Relaxed structures: Fm-3m PtIn2(111) on C2/m TaAs2(100)

6 cells of PtIn2(111) on 4 of TaAs2(100), with [1-21] along [001]; the film is strained by +0.6% and −0.5% in the plane and +0.1% along its normal. The learned potential PET-MAD placed the film on the substrate, for up to three pairs of terminations. DFT then relaxed up to 6 Å on each side of the interface, with the rest of the substrate held and the rest of the film rigid, and the same atoms of each slab alone.

The interface (48 As, 48 In, 24 Pt and 24 Ta atoms), relaxed in r2SCAN+rVV10:
144
Lattice="0 7.7801 0 -13.6245 0 0 0 0 38.4" pbc="T T F"
As -13.62 5.865 6.647
As -10.214 5.865 6.647
As -6.808 5.865 6.647
As -3.402 5.865 6.647
As -11.917 2.579 6.932
As -8.511 2.579 6.932
As -5.105 2.579 6.932
As -1.698 2.579 6.932
Ta -11.918 7.695 7.236
Ta -8.512 7.695 7.236
Ta -5.106 7.695 7.236
Ta -1.7 7.695 7.236
Ta -13.623 3.839 8.558
Ta -10.216 3.839 8.558
Ta -6.81 3.839 8.558
Ta -3.404 3.839 8.558
As -13.621 1.185 8.762
As -10.215 1.185 8.762
As -6.809 1.185 8.762
As -3.403 1.185 8.762
As -11.918 5.897 9.153
As -8.512 5.897 9.153
As -5.106 5.897 9.153
As -1.7 5.897 9.153
As -11.919 3.361 10.628
As -8.512 3.361 10.628
As -5.106 3.361 10.628
As -1.7 3.361 10.628
As -13.621 0.305 11.066
As -10.215 0.305 11.066
As -6.809 0.305 11.066
As -3.403 0.305 11.066
Ta -13.622 5.419 11.177
Ta -10.216 5.419 11.177
Ta -6.81 5.419 11.177
Ta -3.404 5.419 11.177
Ta -11.918 1.531 12.681
Ta -8.517 1.532 12.682
Ta -5.109 1.527 12.669
Ta -1.7 1.527 12.67
As -11.928 6.626 12.819
As -8.506 6.626 12.817
As -5.096 6.633 12.833
As -1.713 6.633 12.834
As -13.615 3.587 13.191
As -10.218 3.59 13.233
As -6.822 3.588 13.192
As -3.406 3.583 13.168
As -10.219 1.06 14.716
As -6.803 1.071 14.726
As -0.011 1.07 14.73
As -3.407 1.082 14.778
As -11.965 5.718 15.096
As -8.474 5.718 15.091
As -5.07 5.771 15.128
As -1.75 5.775 15.13
Ta -5.112 3.128 15.215
Ta -1.704 3.129 15.215
Ta -11.927 3.094 15.301
Ta -8.512 3.097 15.308
Ta -10.217 6.884 16.599
Ta -6.795 6.981 16.655
Ta -0.025 6.982 16.666
Ta -3.414 7.014 16.801
As -3.408 4.243 16.944
As -6.76 4.218 17.02
As -0.049 4.222 17.002
As -5.165 1.2 17.079
As -1.665 1.196 17.076
As -11.867 0.981 17.173
As -8.571 0.982 17.163
As -10.23 4.173 17.178
In -3.443 2.415 19.029
In -5.492 6.189 19.003
In -1.383 6.19 18.998
In -12.591 2.667 19.131
In -7.944 2.657 19.147
In -10.261 6.286 19.361
Pt -12.58 7.62 19.489
Pt -7.929 7.604 19.47
Pt -10.264 3.727 19.93
Pt -3.441 7.598 20.046
Pt -5.679 3.683 20.107
Pt -1.226 3.689 20.128
In -5.782 1.04 20.814
In -1.116 1.045 20.816
In -10.263 1.15 20.803
In -12.616 5.167 20.864
In -7.906 5.169 20.864
In -3.455 5 20.957
In -10.267 3.816 22.647
In -12.505 7.703 22.599
In -8.025 7.702 22.599
In -3.455 7.708 22.746
In -5.732 3.782 22.784
In -1.177 3.785 22.799
Pt -10.266 1.208 23.583
Pt -5.758 1.182 23.595
Pt -1.151 1.181 23.594
Pt -12.538 5.12 23.606
Pt -7.995 5.118 23.605
Pt -3.456 5.11 23.651
In -12.538 2.491 24.515
In -7.996 2.491 24.515
In -3.455 2.491 24.515
In -10.267 6.381 24.515
In -5.725 6.381 24.515
In -1.184 6.381 24.515
In -10.267 1.209 26.359
In -5.725 1.209 26.359
In -1.184 1.209 26.359
In -12.538 5.099 26.359
In -7.996 5.099 26.359
In -3.455 5.099 26.359
Pt -12.538 2.498 27.283
Pt -7.996 2.498 27.283
Pt -3.455 2.498 27.283
Pt -10.267 6.389 27.283
Pt -5.725 6.389 27.283
Pt -1.184 6.389 27.283
In -10.264 3.786 28.198
In -5.723 3.786 28.198
In -1.181 3.786 28.198
In -12.535 7.676 28.198
In -7.993 7.676 28.198
In -3.452 7.676 28.198
In -12.532 2.503 30.039
In -7.991 2.503 30.039
In -3.449 2.503 30.039
In -10.262 6.393 30.039
In -5.72 6.393 30.039
In -1.179 6.393 30.039
Pt -10.261 3.796 30.964
Pt -5.72 3.796 30.964
Pt -1.179 3.796 30.964
Pt -12.532 7.686 30.964
Pt -7.991 7.686 30.964
Pt -3.449 7.686 30.964
In -10.261 1.196 31.799
In -5.72 1.196 31.799
In -1.179 1.196 31.799
In -12.532 5.086 31.799
In -7.991 5.086 31.799
In -3.449 5.086 31.799

The strained slab of Fm-3m PtIn2(111) alone (48 In and 24 Pt atoms), relaxed in r2SCAN+rVV10:
72
Lattice="0 7.7801 0 -13.6245 0 0 0 0 25.92" pbc="T T F"
In -12.553 2.504 6.534
In -8.012 2.504 6.534
In -3.47 2.504 6.534
In -10.282 6.395 6.534
In -5.741 6.395 6.534
In -1.199 6.395 6.534
Pt -10.283 3.786 7.454
Pt -5.741 3.786 7.454
Pt -1.2 3.786 7.454
Pt -12.553 7.676 7.454
Pt -8.012 7.676 7.454
Pt -3.47 7.676 7.454
In -10.283 1.188 8.331
In -5.741 1.188 8.331
In -1.2 1.188 8.331
In -12.553 5.078 8.331
In -8.012 5.078 8.331
In -3.47 5.078 8.331
In -10.284 3.806 10.2
In -5.742 3.806 10.2
In -1.201 3.806 10.2
In -12.554 7.696 10.2
In -8.013 7.696 10.2
In -3.471 7.696 10.2
Pt -10.284 1.207 11.105
Pt -5.742 1.207 11.105
Pt -1.2 1.207 11.105
Pt -12.554 5.097 11.105
Pt -8.013 5.097 11.105
Pt -3.471 5.097 11.105
In -12.554 2.493 12.03
In -8.013 2.493 12.03
In -3.471 2.493 12.03
In -10.284 6.383 12.03
In -5.742 6.383 12.03
In -1.201 6.383 12.03
In -10.284 1.21 13.874
In -5.742 1.21 13.874
In -1.201 1.21 13.874
In -12.554 5.101 13.874
In -8.013 5.101 13.874
In -3.471 5.101 13.874
Pt -12.554 2.5 14.798
Pt -8.013 2.5 14.798
Pt -3.471 2.5 14.798
Pt -10.284 6.39 14.798
Pt -5.742 6.39 14.798
Pt -1.201 6.39 14.798
In -10.281 3.787 15.714
In -5.739 3.787 15.714
In -1.198 3.787 15.714
In -12.552 7.677 15.714
In -8.01 7.677 15.714
In -3.469 7.677 15.714
In -12.549 2.505 17.554
In -8.008 2.505 17.554
In -3.466 2.505 17.554
In -10.278 6.395 17.554
In -5.737 6.395 17.554
In -1.195 6.395 17.554
Pt -10.278 3.797 18.48
Pt -5.737 3.797 18.48
Pt -1.195 3.797 18.48
Pt -12.549 7.687 18.48
Pt -8.008 7.687 18.48
Pt -3.466 7.687 18.48
In -10.278 1.198 19.315
In -5.737 1.198 19.315
In -1.195 1.198 19.315
In -12.549 5.088 19.315
In -8.008 5.088 19.315
In -3.466 5.088 19.315
